Relaxed surfaces of Ba3Ni2O6 (I4/mmm)

Miller indices refer to the conventional cell with roughly a = 4.0 Å, c = 21.6 Å. A slab's termination, or an adsorbate's site, needn't be the most stable one. Unless it was free, the lattice is the bulk crystal's, which may come from another functional.

A (001) slab (6 Ba, 4 Ni and 12 O atoms, net moment 0.2 μB), relaxed in RPBE:
22
Lattice="3.9821 0 0 0 3.9821 0 0 0 35.196" pbc="T T F"
O 0 0 7.93
Ba 1.991 1.991 8.189
Ni 0 0 9.839
O 1.991 0 10.175
O 0 1.991 10.175
Ba 1.991 1.991 12.128
O 1.991 0 14.02
O 0 1.991 14.02
Ni 0 0 14.386
Ba 1.991 1.991 16.059
O 0 0 16.324
O 1.991 1.991 18.872
Ba 0 0 19.137
Ni 1.991 1.991 20.81
O 1.991 0 21.176
O 0 1.991 21.176
Ba 0 0 23.068
O 1.991 0 25.021
O 0 1.991 25.021
Ni 1.991 1.991 25.357
Ba 0 0 27.007
O 1.991 1.991 27.266

A (001) slab with C added as an adsorbate (12 Ba, 1 C, 8 Ni and 24 O atoms, net moment 0.1 μB), relaxed in RPBE with the first 34 atoms held:
45
Lattice="3.9821 3.9821 0 -3.9821 3.9821 0 0 0 35.196" pbc="T T F"
O 0 0 6.68
O 0 3.982 6.68
Ba -1.991 1.991 6.939
Ba 1.991 1.991 6.939
Ni 0 0 8.589
Ni 0 3.982 8.589
O 0 1.991 8.925
O -1.991 3.982 8.925
O 1.991 3.982 8.925
O 0 5.973 8.925
Ba -1.991 1.991 10.878
Ba 1.991 1.991 10.878
O 0 1.991 12.77
O -1.991 3.982 12.77
O 1.991 3.982 12.77
O 0 5.973 12.77
Ni 0 0 13.136
Ni 0 3.982 13.136
Ba -1.991 1.991 14.809
Ba 1.991 1.991 14.809
O 0 0 15.074
O 0 3.982 15.074
O -1.991 1.991 17.622
O 1.991 1.991 17.622
Ba 0 0 17.887
Ba 0 3.982 17.887
Ni -1.991 1.991 19.56
Ni 1.991 1.991 19.56
O 0 1.991 19.926
O -1.991 3.982 19.926
O 1.991 3.982 19.926
O 0 5.973 19.926
Ba 0 0 21.818
Ba 0 3.982 21.818
Ni -1.99 1.991 23.882
O 0 1.991 23.914
Ni 1.99 1.991 23.882
O -1.991 3.982 23.978
O 1.991 3.982 23.978
O 0 5.973 23.986
Ba 0 0.004 25.624
Ba 0 3.978 25.624
O -1.142 5.973 27.6
O 1.142 5.973 27.6
C 0 5.973 28.131

A (001) slab with C added as an adsorbate (12 Ba, 1 C, 8 Ni and 24 O atoms, net moment 0.3 μB), relaxed in RPBE with the first 34 atoms held:
45
Lattice="3.9821 3.9821 0 -3.9821 3.9821 0 0 0 35.196" pbc="T T F"
O 0 0 6.68
O 0 3.982 6.68
Ba -1.991 1.991 6.939
Ba 1.991 1.991 6.939
Ni 0 0 8.589
Ni 0 3.982 8.589
O 0 1.991 8.925
O -1.991 3.982 8.925
O 1.991 3.982 8.925
O 0 5.973 8.925
Ba -1.991 1.991 10.878
Ba 1.991 1.991 10.878
O 0 1.991 12.77
O -1.991 3.982 12.77
O 1.991 3.982 12.77
O 0 5.973 12.77
Ni 0 0 13.136
Ni 0 3.982 13.136
Ba -1.991 1.991 14.809
Ba 1.991 1.991 14.809
O 0 0 15.074
O 0 3.982 15.074
O -1.991 1.991 17.622
O 1.991 1.991 17.622
Ba 0 0 17.887
Ba 0 3.982 17.887
Ni -1.991 1.991 19.56
Ni 1.991 1.991 19.56
O 0 1.991 19.926
O -1.991 3.982 19.926
O 1.991 3.982 19.926
O 0 5.973 19.926
Ba 0 0 21.818
Ba 0 3.982 21.818
O 0.069 1.994 23.86
Ni 1.99 1.994 23.915
O 1.99 3.915 23.86
O -1.992 4.054 23.86
O -0.071 5.976 23.86
Ni -1.992 1.994 24.182
Ba -0.001 0.003 25.614
Ba -0.001 3.985 25.614
O -1.992 1.995 26.152
O 1.978 2.015 28.845
C 1.977 2.033 29.989

A (001) slab with O added as an adsorbate (12 Ba, 8 Ni and 25 O atoms, net moment 0.3 μB), relaxed in RPBE with the first 34 atoms held:
45
Lattice="3.9821 3.9821 0 -3.9821 3.9821 0 0 0 35.196" pbc="T T F"
O 0 0 6.68
O 0 3.982 6.68
Ba -1.991 1.991 6.939
Ba 1.991 1.991 6.939
Ni 0 0 8.589
Ni 0 3.982 8.589
O 0 1.991 8.925
O -1.991 3.982 8.925
O 1.991 3.982 8.925
O 0 5.973 8.925
Ba -1.991 1.991 10.878
Ba 1.991 1.991 10.878
O 0 1.991 12.77
O -1.991 3.982 12.77
O 1.991 3.982 12.77
O 0 5.973 12.77
Ni 0 0 13.136
Ni 0 3.982 13.136
Ba -1.991 1.991 14.809
Ba 1.991 1.991 14.809
O 0 0 15.074
O 0 3.982 15.074
O -1.991 1.991 17.622
O 1.991 1.991 17.622
Ba 0 0 17.887
Ba 0 3.982 17.887
Ni -1.991 1.991 19.56
Ni 1.991 1.991 19.56
O 0 1.991 19.926
O -1.991 3.982 19.926
O 1.991 3.982 19.926
O 0 5.973 19.926
Ba 0 0 21.818
Ba 0 3.982 21.818
O -1.991 3.984 23.736
O 0.015 1.991 23.763
O 1.991 3.965 23.799
O -0.015 5.973 23.763
Ni -1.991 5.966 24.017
Ni -1.991 2.013 24.096
Ba 0.041 3.945 25.797
Ba 3.941 3.945 25.797
O -1.991 2.023 25.944
O -1.991 5.721 26.147
O 1.991 2.725 27.191

A (001) slab with O added as an adsorbate (12 Ba, 8 Ni and 25 O atoms, net moment 0.4 μB), relaxed in RPBE with the first 34 atoms held:
45
Lattice="3.9821 3.9821 0 -3.9821 3.9821 0 0 0 35.196" pbc="T T F"
O 0 0 6.68
O 0 3.982 6.68
Ba -1.991 1.991 6.939
Ba 1.991 1.991 6.939
Ni 0 0 8.589
Ni 0 3.982 8.589
O 0 1.991 8.925
O -1.991 3.982 8.925
O 1.991 3.982 8.925
O 0 5.973 8.925
Ba -1.991 1.991 10.878
Ba 1.991 1.991 10.878
O 0 1.991 12.77
O -1.991 3.982 12.77
O 1.991 3.982 12.77
O 0 5.973 12.77
Ni 0 0 13.136
Ni 0 3.982 13.136
Ba -1.991 1.991 14.809
Ba 1.991 1.991 14.809
O 0 0 15.074
O 0 3.982 15.074
O -1.991 1.991 17.622
O 1.991 1.991 17.622
Ba 0 0 17.887
Ba 0 3.982 17.887
Ni -1.991 1.991 19.56
Ni 1.991 1.991 19.56
O 0 1.991 19.926
O -1.991 3.982 19.926
O 1.991 3.982 19.926
O 0 5.973 19.926
Ba 0 0 21.818
Ba 0 3.982 21.818
O -0.001 1.989 23.729
O -1.993 3.981 23.729
O 1.974 3.951 23.799
O -0.031 5.957 23.799
Ni 1.99 1.99 24.001
Ni -1.962 2.02 24.101
Ba 3.945 3.945 25.756
Ba 0.023 4.005 25.849
O -1.966 2.016 25.953
O 1.77 1.77 26.124
O 2.412 2.412 27.222

A (001) slab with Cl added as an adsorbate (12 Ba, 1 Cl, 8 Ni and 24 O atoms, net moment 1.5 μB), relaxed in RPBE with the first 34 atoms held:
45
Lattice="3.9821 3.9821 0 -3.9821 3.9821 0 0 0 35.196" pbc="T T F"
O 0 0 6.68
O 0 3.982 6.68
Ba -1.991 1.991 6.939
Ba 1.991 1.991 6.939
Ni 0 0 8.589
Ni 0 3.982 8.589
O 0 1.991 8.925
O -1.991 3.982 8.925
O 1.991 3.982 8.925
O 0 5.973 8.925
Ba -1.991 1.991 10.878
Ba 1.991 1.991 10.878
O 0 1.991 12.77
O -1.991 3.982 12.77
O 1.991 3.982 12.77
O 0 5.973 12.77
Ni 0 0 13.136
Ni 0 3.982 13.136
Ba -1.991 1.991 14.809
Ba 1.991 1.991 14.809
O 0 0 15.074
O 0 3.982 15.074
O -1.991 1.991 17.622
O 1.991 1.991 17.622
Ba 0 0 17.887
Ba 0 3.982 17.887
Ni -1.991 1.991 19.56
Ni 1.991 1.991 19.56
O 0 1.991 19.926
O -1.991 3.982 19.926
O 1.991 3.982 19.926
O 0 5.973 19.926
Ba 0 0 21.818
Ba 0 3.982 21.818
O -0.367 1.991 23.649
O 0.131 5.973 23.608
O 1.941 3.76 23.832
O -2.041 4.205 23.832
Ni -1.659 5.973 24.161
Ni 1.918 5.973 24.168
O -1.833 5.973 25.943
O 1.866 5.973 26.023
Ba 0.07 0.111 26.127
Ba 0.07 3.871 26.127
Cl 0.607 1.991 28.477

A (001) slab with Cl added as an adsorbate (12 Ba, 1 Cl, 8 Ni and 24 O atoms, net moment 1.6 μB), relaxed in RPBE with the first 34 atoms held:
45
Lattice="3.9821 3.9821 0 -3.9821 3.9821 0 0 0 35.196" pbc="T T F"
O 0 0 6.68
O 0 3.982 6.68
Ba -1.991 1.991 6.939
Ba 1.991 1.991 6.939
Ni 0 0 8.589
Ni 0 3.982 8.589
O 0 1.991 8.925
O -1.991 3.982 8.925
O 1.991 3.982 8.925
O 0 5.973 8.925
Ba -1.991 1.991 10.878
Ba 1.991 1.991 10.878
O 0 1.991 12.77
O -1.991 3.982 12.77
O 1.991 3.982 12.77
O 0 5.973 12.77
Ni 0 0 13.136
Ni 0 3.982 13.136
Ba -1.991 1.991 14.809
Ba 1.991 1.991 14.809
O 0 0 15.074
O 0 3.982 15.074
O -1.991 1.991 17.622
O 1.991 1.991 17.622
Ba 0 0 17.887
Ba 0 3.982 17.887
Ni -1.991 1.991 19.56
Ni 1.991 1.991 19.56
O 0 1.991 19.926
O -1.991 3.982 19.926
O 1.991 3.982 19.926
O 0 5.973 19.926
Ba 0 0 21.818
Ba 0 3.982 21.818
O 1.895 3.793 23.716
O 0.177 6.048 23.664
O -0.354 1.899 23.827
O -1.926 4.308 23.802
Ni -1.638 6.008 24.148
Ni 1.919 5.644 24.195
O -1.809 5.999 25.932
O 1.836 5.854 26.028
Ba -3.843 4.025 26.128
Ba 0 3.779 26.173
Cl 0.538 1.897 28.504

A (001) slab (12 Ba, 8 Ni and 24 O atoms, net moment 0.5 μB), relaxed in RPBE with the first 34 atoms held:
44
Lattice="3.9821 3.9821 0 -3.9821 3.9821 0 0 0 35.196" pbc="T T F"
O 0 0 6.68
O 0 3.982 6.68
Ba -1.991 1.991 6.939
Ba 1.991 1.991 6.939
Ni 0 0 8.589
Ni 0 3.982 8.589
O 0 1.991 8.925
O -1.991 3.982 8.925
O 1.991 3.982 8.925
O 0 5.973 8.925
Ba -1.991 1.991 10.878
Ba 1.991 1.991 10.878
O 0 1.991 12.77
O -1.991 3.982 12.77
O 1.991 3.982 12.77
O 0 5.973 12.77
Ni 0 0 13.136
Ni 0 3.982 13.136
Ba -1.991 1.991 14.809
Ba 1.991 1.991 14.809
O 0 0 15.074
O 0 3.982 15.074
O -1.991 1.991 17.622
O 1.991 1.991 17.622
Ba 0 0 17.887
Ba 0 3.982 17.887
Ni -1.991 1.991 19.56
Ni 1.991 1.991 19.56
O 0 1.991 19.926
O -1.991 3.982 19.926
O 1.991 3.982 19.926
O 0 5.973 19.926
Ba 0 0 21.818
Ba 0 3.982 21.818
O 0.015 1.989 23.771
O -1.989 3.968 23.772
O 1.994 3.98 23.772
O 0.002 5.97 23.772
Ni -1.997 1.997 24.107
Ni 1.986 1.997 24.107
Ba -0.001 0.002 25.757
Ba -0.001 3.984 25.757
O -1.986 1.988 26.015
O -1.987 5.969 26.015

A (001) slab with H added as an adsorbate (12 Ba, 1 H, 8 Ni and 24 O atoms, net moment 0.7 μB), relaxed in RPBE with the first 34 atoms held:
45
Lattice="3.9821 3.9821 0 -3.9821 3.9821 0 0 0 35.196" pbc="T T F"
O 0 0 6.68
O 0 3.982 6.68
Ba -1.991 1.991 6.939
Ba 1.991 1.991 6.939
Ni 0 0 8.589
Ni 0 3.982 8.589
O 0 1.991 8.925
O -1.991 3.982 8.925
O 1.991 3.982 8.925
O 0 5.973 8.925
Ba -1.991 1.991 10.878
Ba 1.991 1.991 10.878
O 0 1.991 12.77
O -1.991 3.982 12.77
O 1.991 3.982 12.77
O 0 5.973 12.77
Ni 0 0 13.136
Ni 0 3.982 13.136
Ba -1.991 1.991 14.809
Ba 1.991 1.991 14.809
O 0 0 15.074
O 0 3.982 15.074
O -1.991 1.991 17.622
O 1.991 1.991 17.622
Ba 0 0 17.887
Ba 0 3.982 17.887
Ni -1.991 1.991 19.56
Ni 1.991 1.991 19.56
O 0 1.991 19.926
O -1.991 3.982 19.926
O 1.991 3.982 19.926
O 0 5.973 19.926
Ba 0 0 21.818
Ba 0 3.982 21.818
O 0.072 1.992 23.792
Ni 1.99 1.99 23.78
O 1.992 3.913 23.794
O -1.99 4.054 23.792
O -0.069 5.974 23.794
Ni 1.985 5.967 24.112
Ba -0.003 3.979 25.773
Ba 3.98 3.98 25.772
O -1.991 1.991 26.035
O 1.993 1.993 26.824
H 1.995 1.995 27.796

A (114) slab (30 Ba, 20 Ni and 60 O atoms), relaxed in r2SCAN:
110
Lattice="5.5221 0 0 0 24.2143 0 0 0 28.5101" pbc="T T F"
Ni 0 0.711 8.401
Ni 2.761 12.818 8.401
O 0 2.469 8.554
O 2.761 14.577 8.554
Ba 2.761 2.367 8.796
O 1.304 11.884 8.819
O 4.218 11.884 8.819
Ba 0 14.474 8.796
O 1.457 23.992 8.819
O 4.066 23.992 8.819
Ba 2.761 9.546 9.3
Ba 0 21.653 9.3
O 1.525 7.299 9.913
O 3.997 7.299 9.913
O 1.236 19.406 9.913
O 4.287 19.406 9.913
O 2.761 4.741 9.988
Ba 0 5.125 9.96
O 0 16.848 9.988
Ba 2.761 17.232 9.96
Ni 0 11.543 10.233
Ni 2.761 23.65 10.233
Ni 2.761 6.373 10.8
Ni 0 18.481 10.8
O 2.761 1.265 11.047
O 0 13.372 11.047
Ba 0 1.003 11.343
O 1.391 10.654 11.299
O 4.131 10.654 11.299
Ba 2.761 13.11 11.343
O 1.37 22.761 11.299
O 4.152 22.761 11.299
Ba 0 8.355 11.807
Ba 2.761 20.462 11.807
O 1.366 5.966 12.174
O 4.157 5.966 12.174
O 1.396 18.073 12.174
O 4.127 18.073 12.174
O 0 3.391 12.336
O 2.761 15.498 12.336
Ba 2.761 3.622 12.536
Ba 0 15.73 12.536
Ni 2.761 10.305 12.768
Ni 0 22.412 12.768
Ni 0 5.091 13.258
Ni 2.761 17.198 13.258
Ba 0 11.765 13.514
Ba 2.761 23.872 13.514
O 2.761 12.045 13.679
O 0 24.152 13.679
O 1.351 9.389 13.897
O 4.171 9.389 13.897
O 1.41 21.496 13.897
O 4.112 21.496 13.897
Ba 2.761 7.07 14.255
Ba 0 19.177 14.255
O 1.351 4.751 14.613
O 4.171 4.751 14.613
O 1.41 16.858 14.613
O 4.112 16.858 14.613
O 2.761 2.095 14.831
O 0 14.202 14.831
Ba 0 2.374 14.996
Ba 2.761 14.482 14.996
Ni 0 9.048 15.252
Ni 2.761 21.155 15.252
Ni 2.761 3.835 15.742
Ni 0 15.942 15.742
Ba 2.761 10.517 15.974
Ba 0 22.624 15.974
O 0 10.749 16.174
O 2.761 22.856 16.174
O 1.366 8.173 16.336
O 4.157 8.173 16.336
O 1.396 20.281 16.336
O 4.127 20.281 16.336
Ba 0 5.785 16.703
Ba 2.761 17.892 16.703
Ba 2.761 1.03 17.167
O 1.391 3.486 17.211
O 4.131 3.486 17.211
Ba 0 13.137 17.167
O 1.37 15.593 17.211
O 4.152 15.593 17.211
O 0 0.767 17.463
O 2.761 12.874 17.463
Ni 2.761 7.766 17.71
Ni 0 19.874 17.71
Ni 0 2.597 18.277
Ni 2.761 14.704 18.277
Ba 0 9.015 18.55
O 2.761 9.399 18.522
Ba 2.761 21.122 18.55
O 0 21.506 18.522
O 1.526 6.84 18.597
O 3.997 6.84 18.597
O 1.236 18.947 18.597
O 4.286 18.947 18.597
Ba 2.761 4.593 19.21
Ba 0 16.7 19.21
O 1.304 2.255 19.691
O 4.218 2.255 19.691
Ba 2.761 11.772 19.714
O 1.457 14.362 19.691
O 4.066 14.362 19.691
Ba 0 23.88 19.714
O 0 11.67 19.956
O 2.761 23.777 19.956
Ni 2.761 1.322 20.109
Ni 0 13.429 20.109

A (111) slab (24 Ba, 16 Ni and 48 O atoms, net moment 3.9 μB), relaxed in r2SCAN with the first 36 atoms held:
88
Lattice="5.5221 0 0 2.761 21.7251 0 0 0 28.124" pbc="T T F"
Ni 2.761 2.21 12.049
O 4.142 12.749 12.008
O 6.903 12.749 12.008
Ba 5.522 3.874 12.263
O 2.761 4.098 12.291
O 5.522 6.589 12.61
Ba 2.761 6.814 12.639
Ni 5.522 8.477 12.852
O 4.142 19.663 12.894
O 6.903 19.663 12.894
Ba 2.761 10.687 13.136
O 1.381 1.711 13.377
O 4.142 1.711 13.377
Ni 5.522 12.897 13.419
Ba 2.761 14.561 13.632
O 5.522 14.786 13.661
O 2.761 17.276 13.98
Ba 5.522 17.501 14.009
Ni 2.761 19.164 14.222
O 1.381 8.625 14.263
O 4.142 8.625 14.263
Ba 5.522 21.374 14.505
O 4.142 12.398 14.747
O 6.903 12.398 14.747
Ni 5.522 1.859 14.788
Ba 2.761 3.523 15.001
O 5.522 3.747 15.03
O 2.761 6.238 15.349
Ba 5.522 6.463 15.378
Ni 2.761 8.126 15.591
O 4.142 19.312 15.632
O 6.903 19.312 15.632
Ba 5.522 10.336 15.874
O 1.381 1.36 16.116
O 4.142 1.36 16.116
Ni 2.761 12.547 16.157
O 5.501 1.071 8.379
O 1.302 9.043 8.929
Ba 2.749 0.128 8.964
Ni 5.496 2.382 9.5
O 5.473 4.25 9.473
Ba 2.712 4.234 9.591
O 2.793 12.049 9.562
Ba 5.386 7.056 9.815
O 2.657 6.858 9.917
Ba 5.521 11.08 10.107
Ni 2.422 8.691 10.197
O 4.287 20.061 10.318
O 6.75 20.074 10.321
O 1.489 2.036 10.578
O 3.995 2.014 10.581
Ni 2.765 13.215 10.817
O 2.759 15.076 10.887
Ba 5.521 15.061 11.036
O 3.995 9.014 11.069
Ba 2.759 18.037 11.112
O 5.515 17.698 11.308
O 1.24 9.14 11.544
Ni 5.521 19.528 11.492
Ba 2.76 21.706 11.739
Ba 5.495 14.209 16.323
O 2.703 14.417 16.599
Ba 2.737 17.058 16.568
O 5.498 16.835 16.826
O 1.473 8.246 17.026
Ni 5.495 18.807 17.001
O 4.027 8.271 17.094
Ni 2.759 1.504 17.366
Ba 2.749 20.928 17.381
O 3.967 11.823 17.465
Ba 5.522 3.251 17.664
O 2.761 3.343 17.783
O 6.716 11.909 17.936
Ba 2.762 6.023 18.028
O 5.522 5.892 18.062
Ni 5.535 7.79 18.145
O 2.755 0.04 18.224
O 4.154 18.851 18.461
O 6.779 18.879 18.458
Ni 5.167 12.273 18.794
Ba 2.731 9.896 18.926
O 5.396 14.077 19.083
Ba 2.592 13.878 19.249
Ni 2.693 18.235 19.245
O 5.631 8.857 19.477
Ba 5.441 16.684 19.455
O 2.683 16.503 19.707
O 4.112 11.873 20.092

A (115) slab (30 Ba, 20 Ni and 60 O atoms, net moment 0.4 μB), relaxed in r2SCAN:
110
Lattice="5.5221 0 0 2.761 25.5918 0 0 0 28.5075" pbc="T T F"
Ni 5.523 0.35 8.407
O 4.259 25.048 8.733
O 6.79 25.044 8.729
O 5.526 2.102 8.816
Ba 2.763 1.965 8.924
Ba 2.766 22.661 8.945
O 2.767 17.901 9.21
Ba 5.527 18.24 9.178
O 4.004 20.38 9.368
O 7.05 20.384 9.374
Ni 2.839 12.154 9.554
O 4.301 11.246 9.875
O 2.739 13.883 9.896
O 1.329 11.387 9.966
Ba 5.555 13.85 10.027
Ni 5.525 24.524 10.091
Ba 2.757 8.937 10.212
Ni 2.765 19.389 10.161
O 2.76 4.168 10.415
Ba 5.524 4.524 10.41
O 1.521 6.697 10.603
O 4.003 6.711 10.619
O 4.138 23.542 11.048
O 6.916 23.539 11.049
O 2.765 0.645 11.109
O 5.527 16.124 11.239
Ba 5.525 0.389 11.318
Ba 5.524 21.22 11.348
Ni 2.763 5.703 11.397
Ni 5.532 10.87 11.357
Ba 2.763 16.392 11.473
O 4.171 18.794 11.463
O 6.877 18.785 11.46
O 4.1 9.871 12.348
O 5.502 12.61 12.303
O 1.42 9.869 12.354
Ni 5.52 17.761 12.396
Ba 2.756 12.324 12.472
Ni 2.763 23.045 12.474
O 5.526 2.62 12.616
Ba 5.528 7.561 12.622
O 1.368 5.168 12.723
O 4.169 5.169 12.728
Ba 2.762 2.805 12.823
Ba 5.523 24.421 13.37
O 4.166 22.015 13.505
O 6.876 22.018 13.509
Ba 2.759 19.648 13.617
O 2.761 24.672 13.556
Ni 5.523 4.193 13.7
Ni 2.767 9.42 13.734
O 2.759 14.639 13.721
O 4.146 17.279 13.719
O 6.899 17.277 13.728
Ba 5.519 14.915 13.866
Ba 5.525 10.813 14.641
O 1.377 8.449 14.789
O 4.145 8.451 14.78
O 2.763 11.089 14.787
Ni 2.755 16.308 14.773
Ni 5.521 21.535 14.807
Ba 2.763 6.08 14.89
O 2.761 1.055 14.951
O 1.356 3.712 15.002
O 4.168 3.71 14.998
Ba 5.521 1.306 15.137
Ba 2.76 22.923 15.684
O 4.155 20.559 15.785
O 6.875 20.559 15.779
Ba 5.516 18.166 15.885
O 5.518 23.108 15.891
Ni 2.759 2.683 16.034
Ba 2.766 13.404 16.035
Ni 5.524 7.967 16.112
O 5.542 13.118 16.204
O 4.102 15.859 16.153
O 6.944 15.857 16.16
O 1.351 6.934 17.044
O 4.167 6.942 17.048
Ba 2.759 9.336 17.034
Ni 2.759 20.025 17.11
Ba 5.52 4.508 17.16
Ni 5.512 14.857 17.15
Ba 5.519 25.339 17.189
O 5.518 9.604 17.269
O 2.757 25.083 17.398
O 1.384 2.186 17.459
O 4.128 2.188 17.458
O 4.001 19.031 17.905
O 7.041 19.017 17.888
Ba 5.521 21.204 18.098
O 2.762 21.559 18.092
Ni 2.757 6.339 18.347
Ba 2.765 16.79 18.296
Ni 5.519 1.204 18.416
Ba 5.489 11.878 18.481
O 4.193 14.341 18.542
O 2.783 11.845 18.611
O 6.743 14.482 18.632
Ni 2.683 13.574 18.954
O 1.518 5.348 19.14
O 3.995 5.343 19.134
Ba 5.517 7.487 19.33
O 2.755 7.827 19.298
Ba 2.756 3.066 19.563
Ba 2.759 23.763 19.584
O 5.518 23.626 19.691
O 1.263 0.679 19.774
O 4.254 0.683 19.778
Ni 5.521 25.377 20.1

A (113) slab (24 Ba, 16 Ni and 48 O atoms, net moment 4.3 μB), relaxed in r2SCAN with the first 38 atoms held:
88
Lattice="5.5221 0 0 2.761 23.0861 0 0 0 27.204" pbc="T T F"
Ni 2.761 10.949 11.572
O 4.142 22.797 11.689
O 6.903 22.797 11.689
O 4.142 15.3 11.766
O 6.903 15.3 11.766
Ni 2.761 4.061 11.883
O 2.761 20.22 12.178
Ba 5.522 20.432 12.259
Ba 5.522 13.029 12.372
Ba 5.522 5.626 12.484
O 2.761 5.838 12.566
Ni 2.761 21.997 12.861
O 1.381 10.758 12.978
O 4.142 10.758 12.978
O 1.381 3.262 13.054
O 4.142 3.262 13.054
Ni 2.761 15.109 13.171
O 5.522 8.182 13.467
Ba 2.761 8.393 13.548
Ba 2.761 0.991 13.661
Ba 5.522 16.674 13.773
O 2.761 16.886 13.854
Ni 5.522 9.958 14.15
O 4.142 14.309 14.343
O 6.903 14.309 14.343
O 4.142 21.806 14.267
O 6.903 21.806 14.267
Ni 5.522 3.071 14.46
O 5.522 19.229 14.755
Ba 2.761 19.441 14.837
Ba 2.761 12.038 14.949
Ba 2.761 4.636 15.062
O 5.522 4.847 15.143
Ni 5.522 21.006 15.438
O 1.381 2.271 15.632
O 4.142 2.271 15.632
O 1.381 9.768 15.555
O 4.142 9.768 15.555
O 5.529 3.8 8.073
Ba 2.763 2.797 8.402
Ni 2.695 17.059 8.56
O 2.779 18.847 8.563
Ba 5.491 18.772 8.708
O 6.761 16.202 9.059
O 4.198 16.338 9.124
O 1.529 0.731 9.29
O 3.991 0.72 9.283
Ni 5.524 4.848 9.448
Ba 2.758 21.651 9.58
O 5.523 21.284 9.66
O 5.523 6.651 9.845
Ba 2.763 13.981 9.838
Ba 2.762 6.696 10.042
Ni 5.52 23.005 10.291
O 1.511 4.258 10.41
O 4.011 4.259 10.408
O 1.525 11.783 10.587
O 4.001 11.769 10.577
Ni 5.512 16.086 10.558
Ba 5.523 9.627 10.869
Ba 5.52 1.98 11.045
O 2.768 9.209 10.972
O 5.544 17.974 11.133
Ba 2.765 17.739 11.4
Ni 5.519 14.077 15.746
Ba 5.521 7.385 15.923
O 2.759 7.084 16.192
O 5.514 15.813 16.349
Ba 2.759 22.956 16.373
Ba 2.758 15.416 16.476
O 6.754 13.249 16.729
O 4.282 13.26 16.739
Ni 2.761 8.991 16.766
Ni 2.761 2.106 16.878
O 4.19 20.668 16.94
O 6.857 20.66 16.941
O 2.763 0.463 17.325
Ba 5.523 18.282 17.305
Ba 5.518 11.076 17.507
Ba 5.522 3.747 17.584
O 2.753 18.088 17.593
Ni 2.765 19.88 17.647
O 2.761 3.775 17.742
O 1.481 8.821 18.219
O 4.042 8.815 18.221
O 5.521 6.165 18.646
Ba 2.762 6.378 18.65
Ni 5.525 7.994 18.757

A (116) slab (30 Ba, 20 Ni and 60 O atoms), relaxed in r2SCAN:
110
Lattice="5.5221 0 0 0 27.1809 0 0 0 26.2174" pbc="T T F"
Ni 0 6.539 8.356
Ni 0 20.13 8.356
O 0 12.207 8.56
Ba 2.761 12.542 8.556
O 0 25.797 8.56
Ba 2.761 26.132 8.556
Ba 0 3.298 8.706
O 1.501 5.668 8.666
O 4.021 5.668 8.666
Ba 0 16.888 8.706
O 1.501 19.259 8.666
O 4.021 19.259 8.666
O 1.246 1.054 8.947
O 4.276 1.054 8.947
O 0 8.242 8.858
O 1.246 14.644 8.947
O 4.276 14.644 8.947
O 0 21.832 8.858
Ba 2.761 8.161 8.969
Ba 2.761 21.751 8.969
Ni 0 0.003 9.653
Ni 0 13.593 9.653
Ni 2.761 5.086 10.014
Ni 2.761 18.677 10.014
O 2.761 10.288 10.418
O 2.761 23.878 10.418
Ba 0 10.512 10.674
Ba 0 24.103 10.674
O 1.355 4.032 10.913
O 4.167 4.032 10.913
O 1.403 12.901 10.886
O 4.119 12.901 10.886
O 1.355 17.623 10.913
O 4.167 17.623 10.913
O 1.403 26.492 10.886
O 4.119 26.492 10.886
Ba 2.761 1.72 11.015
Ba 2.761 15.311 11.015
O 2.761 6.727 11.14
O 2.761 20.317 11.14
Ba 0 6.436 11.263
Ba 0 20.027 11.263
Ni 2.761 11.796 11.721
Ni 2.761 25.387 11.721
Ni 0 3.448 12.274
Ni 0 17.039 12.274
O 0 8.582 12.758
O 0 22.172 12.758
Ba 2.761 8.835 12.923
Ba 2.761 22.425 12.923
O 1.384 11.2 12.991
O 4.138 11.2 12.991
O 1.384 24.791 12.991
O 4.138 24.791 12.991
Ba 0 0 13.109
Ba 0 13.59 13.109
O 1.384 2.39 13.227
O 4.138 2.39 13.227
O 1.384 15.981 13.227
O 4.138 15.981 13.227
Ba 2.761 4.756 13.295
Ba 2.761 18.346 13.295
O 0 5.009 13.459
O 0 18.599 13.459
Ni 0 10.142 13.944
Ni 0 23.732 13.944
Ni 2.761 1.794 14.496
Ni 2.761 15.385 14.496
Ba 0 7.154 14.954
Ba 0 20.744 14.954
O 2.761 6.864 15.078
O 2.761 20.454 15.078
Ba 2.761 11.87 15.203
Ba 2.761 25.461 15.203
O 1.403 0.689 15.332
O 4.119 0.689 15.332
O 1.355 9.558 15.305
O 4.167 9.558 15.305
O 1.403 14.28 15.332
O 4.119 14.28 15.332
O 1.355 23.149 15.305
O 4.167 23.149 15.305
Ba 0 3.078 15.543
Ba 0 16.668 15.543
O 2.761 3.302 15.799
O 2.761 16.893 15.799
Ni 2.761 8.504 16.203
Ni 2.761 22.094 16.203
Ni 0 13.588 16.565
Ni 0 27.178 16.565
Ba 2.761 5.43 17.249
Ba 2.761 19.02 17.249
O 1.246 12.537 17.27
O 4.276 12.537 17.27
O 1.246 26.127 17.27
O 4.276 26.127 17.27
O 0 5.349 17.36
O 0 18.939 17.36
Ba 0 10.293 17.511
Ba 0 23.883 17.511
O 1.501 7.922 17.551
O 4.021 7.922 17.551
O 1.501 21.512 17.551
O 4.021 21.512 17.551
Ba 2.761 1.048 17.661
O 0 1.384 17.657
Ba 2.761 14.639 17.661
O 0 14.974 17.657
Ni 0 7.051 17.861
Ni 0 20.641 17.861
